Relaxed structures: Pm-3m TmAu(111) on P63/mcm Zr5Al3C(0001)

3 cells of TmAu(111) on 1 of Zr5Al3C(0001), with [11-2] along [11-20]; the film is strained by −3.5% and −3.5% in the plane and +4.0% along its normal. The learned potential PET-MAD placed the film on the substrate, for up to three pairs of terminations. DFT then relaxed up to 6 Å on each side of the interface, with the rest of the substrate held and the rest of the film rigid, and the same atoms of each slab alone.

The interface (15 Al, 18 Au, 5 C, 18 Tm and 25 Zr atoms), relaxed in r2SCAN+rVV10:
81
Lattice="8.2969 0 0 -4.1485 7.1853 0 0 0 40.32" pbc="T T F"
Al -1.653 2.865 7.336
Al 2.497 4.323 7.341
Al -0.843 7.184 7.324
Zr 6.385 0.004 7.458
Zr 0.958 1.658 7.457
Zr -3.192 5.537 7.458
Zr 4.149 2.39 8.491
Zr 0.002 4.794 8.495
C 0 0.001 8.601
Al 4.908 0.002 9.997
Al 1.698 2.941 9.992
Al -2.452 4.246 9.991
Zr 1.857 0.001 10.124
Zr -0.925 1.609 10.128
Zr 3.224 5.58 10.129
C 0.003 0.001 11.487
Zr 4.15 2.397 11.499
Zr -0.001 4.788 11.498
Al 3.324 0 12.908
Zr 6.44 0 12.908
Zr 0.928 1.608 12.908
Al -1.662 2.879 12.908
Al 2.486 4.306 12.908
Zr -3.22 5.577 12.908
C 0 0 14.312
Zr 4.149 2.395 14.312
Zr 0 4.79 14.312
Zr 7.365 1.601 15.733
Zr 3.22 5.574 15.729
Zr -2.294 7.179 15.732
Al 1.668 2.887 15.771
Al 5.813 4.296 15.753
Al 0.817 7.179 15.76
Zr 4.157 2.388 17.154
Zr -0.008 4.788 17.157
C -4.145 7.179 17.158
Zr 0.929 1.595 18.541
Al 6.613 2.907 18.514
Al 2.465 4.264 18.492
Zr -3.216 5.587 18.546
Al -0.776 7.18 18.508
Zr 2.301 7.184 18.528
C -4.133 7.173 20.035
Zr 4.15 2.373 20.052
Zr -0.025 4.789 20.054
Au 1.681 2.936 21.207
Au 5.824 4.235 21.216
Au 0.796 7.168 21.201
Tm -0.976 1.694 21.407
Tm 3.176 5.471 21.414
Tm 1.992 0 21.487
Au 4.069 2.282 22.969
Au -0.061 4.911 22.977
Au -4.134 7.17 23.589
Tm 5.514 0.021 24.087
Tm 1.395 2.635 24.058
Tm 5.571 4.544 24.066
Au 2.698 0.008 24.767
Au 2.845 4.849 25.422
Au -1.294 2.324 25.462
Tm 4.137 2.307 26.226
Tm -0.005 4.885 26.211
Tm -3.985 7.181 26.362
Au 5.588 0.001 27.188
Au 1.44 2.396 27.188
Au -2.709 4.791 27.188
Tm 2.822 -0.001 28.366
Tm -1.327 2.394 28.366
Tm 2.822 4.79 28.366
Au 0.055 0 29.665
Au 4.203 2.395 29.665
Au 0.055 4.79 29.665
Tm 5.586 0 30.548
Tm 1.437 2.395 30.548
Tm -2.711 4.79 30.548
Au 2.818 0.001 31.613
Au -1.331 2.396 31.613
Au 2.818 4.791 31.613
Tm 0.052 0 32.717
Tm 4.2 2.395 32.717
Tm 0.052 4.79 32.717

The strained slab of Pm-3m TmAu(111) alone (18 Au and 18 Tm atoms), relaxed in r2SCAN+rVV10:
36
Lattice="8.2969 0 0 -4.1485 7.1853 0 0 0 25.6" pbc="T T F"
Au 1.358 2.256 7.339
Au -2.768 4.945 7.312
Au 1.607 7.169 7.3
Tm -1.436 2.552 7.946
Tm 3.029 0.014 7.996
Tm 2.754 4.62 7.967
Au -4.083 7.183 8.634
Au 4.201 2.387 9.385
Au 0.067 4.786 9.351
Tm 5.79 0.029 10.12
Tm 1.315 2.238 10.139
Tm -2.762 4.91 10.129
Au 2.945 0.001 11.123
Au 2.767 4.681 11.062
Au -1.377 2.462 11.348
Tm 4.17 2.398 12.333
Tm 0.082 4.81 12.307
Tm -4.083 7.16 12.378
Au 1.436 2.389 13.195
Au -2.712 4.784 13.195
Au 1.436 7.179 13.195
Tm -1.33 2.387 14.374
Tm 2.818 4.782 14.374
Tm -1.33 7.177 14.374
Au 4.2 2.388 15.672
Au 0.052 4.783 15.672
Au -4.097 7.178 15.672
Tm 1.434 2.388 16.555
Tm -2.715 4.783 16.555
Tm 1.434 7.178 16.555
Au -1.334 2.389 17.621
Au 2.814 4.784 17.621
Au -1.334 7.179 17.621
Tm 4.197 2.387 18.725
Tm 0.048 4.782 18.725
Tm -4.1 7.178 18.725

The interface (15 Al, 18 Au, 5 C, 18 Tm and 25 Zr atoms), relaxed in r2SCAN+rVV10:
81
Lattice="8.2969 0 0 -4.1485 7.1853 0 0 0 40.32" pbc="T T F"
Zr 4.165 2.409 7.015
Zr -0.017 4.783 7.015
C -4.147 7.183 8.042
Al 3.339 0.003 8.376
Al -1.668 2.89 8.41
Al 2.476 4.295 8.378
Zr 6.237 0.003 8.457
Zr 1.031 1.785 8.461
Zr -3.115 5.398 8.46
C -4.147 7.182 9.578
Zr 4.141 2.394 9.741
Zr 0.005 4.798 9.74
Zr 1.872 0.001 11.153
Al 4.955 0.002 11.172
Zr -0.933 1.618 11.156
Al 1.67 2.898 11.172
Al -2.474 4.287 11.17
Zr 3.216 5.566 11.155
C 0 0 12.54
Zr 4.149 2.395 12.54
Zr 0 4.79 12.54
Al 3.324 0 13.945
Zr 6.44 0 13.945
Zr 0.928 1.608 13.945
Al -1.662 2.879 13.945
Al 2.486 4.306 13.945
Zr -3.22 5.577 13.945
Zr 4.15 2.397 15.341
Zr -0.003 4.793 15.346
C 0.007 0.005 15.377
Zr -0.926 1.623 16.749
Zr 1.881 0.012 16.761
Al 1.672 2.918 16.808
Al -2.466 4.284 16.84
Zr 3.222 5.58 16.756
Al 0.793 7.181 16.847
Zr 4.121 2.407 18.237
C 0 0.008 18.27
Zr 0.012 4.792 18.283
Al 3.36 0.017 19.438
Al 6.603 2.889 19.351
Al 2.503 4.325 19.419
Zr 6.4 0.015 19.54
Zr 0.967 1.679 19.453
Zr -3.189 5.565 19.498
Au 4.298 2.356 21.033
Au 0.167 5.131 21.092
Au -0.007 0.094 21.677
Tm 2.732 0.17 22.343
Tm -1.297 2.8 22.258
Tm 2.861 4.643 22.299
Au 5.6 0.152 22.763
Au 1.352 2.465 23.714
Au -2.786 5.013 23.71
Tm 4.293 2.367 24.425
Tm 0.137 5.088 24.406
Tm 8.029 0.142 24.482
Au 2.716 0.149 25.538
Au -1.312 2.667 25.564
Au 2.824 4.836 25.616
Tm 1.396 2.522 26.624
Tm -2.745 4.941 26.626
Tm 5.514 0.13 26.716
Au 0.006 0.134 27.507
Au 4.154 2.529 27.507
Au 0.006 4.924 27.507
Tm 2.77 0.134 28.686
Tm -1.379 2.529 28.686
Tm 2.769 4.924 28.686
Au 5.535 0.132 29.984
Au 1.387 2.527 29.984
Au -2.762 4.923 29.984
Tm 0.004 0.132 30.867
Tm 4.152 2.527 30.867
Tm 0.004 4.922 30.867
Au 2.769 0.129 31.932
Au -1.38 2.525 31.932
Au 2.769 4.92 31.932
Tm 5.533 0.13 33.036
Tm 1.385 2.525 33.036
Tm -2.764 4.92 33.036

The interface (15 Al, 18 Au, 5 C, 18 Tm and 25 Zr atoms), relaxed in r2SCAN+rVV10:
81
Lattice="8.2969 0 0 -4.1485 7.1853 0 0 0 40.32" pbc="T T F"
Al -1.653 2.865 7.326
Al 2.497 4.323 7.331
Al -0.843 7.184 7.314
Zr 6.385 0.004 7.447
Zr 0.958 1.658 7.447
Zr -3.192 5.537 7.448
Zr 4.149 2.39 8.481
Zr 0.002 4.794 8.485
C 0 0.001 8.59
Al 4.908 0.002 9.987
Al 1.698 2.941 9.982
Al -2.452 4.246 9.981
Zr 1.857 0.001 10.114
Zr -0.925 1.609 10.118
Zr 3.224 5.58 10.119
C 0.003 0.001 11.476
Zr 4.15 2.397 11.489
Zr -0.001 4.788 11.488
Al 3.324 0 12.898
Zr 6.44 0 12.898
Zr 0.928 1.608 12.898
Al -1.662 2.879 12.898
Al 2.486 4.306 12.898
Zr -3.22 5.577 12.898
C 0 0 14.302
Zr 4.149 2.395 14.302
Zr 0 4.79 14.302
Zr 7.364 1.599 15.709
Al 1.662 2.877 15.719
Al 5.814 4.289 15.736
Zr 3.22 5.578 15.71
Zr -2.297 7.179 15.706
Al 0.802 7.18 15.748
Zr 4.125 2.412 17.181
Zr 0.015 4.76 17.18
C 4.141 7.174 17.158
Al 3.331 0 18.389
Al -1.668 2.887 18.419
Zr 6.424 0.001 18.51
Zr 0.932 1.616 18.481
Al 2.479 4.291 18.499
Zr -3.216 5.568 18.51
C 0.017 0.025 20.04
Zr 4.227 2.363 19.988
Zr -0.028 4.865 19.979
Tm 2.077 0.005 21.245
Tm 7.256 1.78 21.251
Au 1.671 2.901 21.327
Tm 3.129 5.455 21.259
Au -2.496 4.339 21.655
Au 5.027 0.015 21.865
Tm 4.08 2.496 23.207
Tm 0.066 4.69 23.2
Tm 4.092 7.161 23.815
Au -1.374 7.169 24.218
Au 6.884 2.426 24.453
Au 2.719 4.741 24.571
Tm 5.43 0.01 25.358
Tm -2.747 4.804 25.413
Tm 1.376 2.328 25.516
Au 4.163 2.416 26.34
Au -0.006 4.79 26.316
Au 4.082 7.153 26.694
Tm 6.874 2.367 27.506
Tm 2.726 4.762 27.506
Tm -1.423 7.157 27.506
Au 1.345 2.367 28.87
Au 5.493 4.762 28.87
Au 1.345 7.157 28.87
Tm 4.108 2.366 29.724
Tm -0.041 4.761 29.724
Tm 4.108 7.156 29.724
Au 6.873 2.364 30.648
Au 2.724 4.759 30.648
Au -1.424 7.154 30.648
Tm 1.343 2.365 32.008
Tm 5.491 4.76 32.008
Tm 1.343 7.155 32.008
Au 4.107 2.363 32.674
Au -0.041 4.758 32.674
Au 4.107 7.153 32.674

The strained slab of Pm-3m TmAu(111) alone (18 Au and 18 Tm atoms), relaxed in r2SCAN+rVV10:
36
Lattice="8.2969 0 0 -4.1485 7.1853 0 0 0 25.6" pbc="T T F"
Tm -1.422 7.15 7.337
Tm 6.874 2.355 7.376
Tm 2.722 4.752 7.376
Au 1.345 2.37 8.276
Au 5.495 4.759 8.274
Au 1.352 7.156 8.277
Tm 4.083 2.315 9.385
Tm -0.064 4.804 9.393
Tm 4.165 7.153 9.393
Au 6.866 2.353 10.357
Au 2.724 4.744 10.356
Au -1.417 7.158 10.629
Tm 1.32 2.407 11.522
Tm 5.474 4.723 11.51
Tm 1.397 7.153 11.522
Au 4.106 2.354 12.414
Au -0.041 4.803 12.455
Au 4.152 7.172 12.456
Tm 6.887 2.379 13.559
Tm 2.738 4.774 13.559
Tm -1.41 7.17 13.559
Au 1.357 2.379 14.923
Au 5.505 4.774 14.923
Au 1.357 7.169 14.923
Tm 4.12 2.378 15.777
Tm -0.028 4.773 15.777
Tm 4.12 7.168 15.777
Au 6.885 2.377 16.701
Au 2.736 4.772 16.701
Au -1.412 7.167 16.701
Tm 1.355 2.377 18.06
Tm 5.503 4.772 18.06
Tm 1.355 7.167 18.06
Au 4.119 2.375 18.727
Au -0.029 4.77 18.727
Au 4.119 7.165 18.727
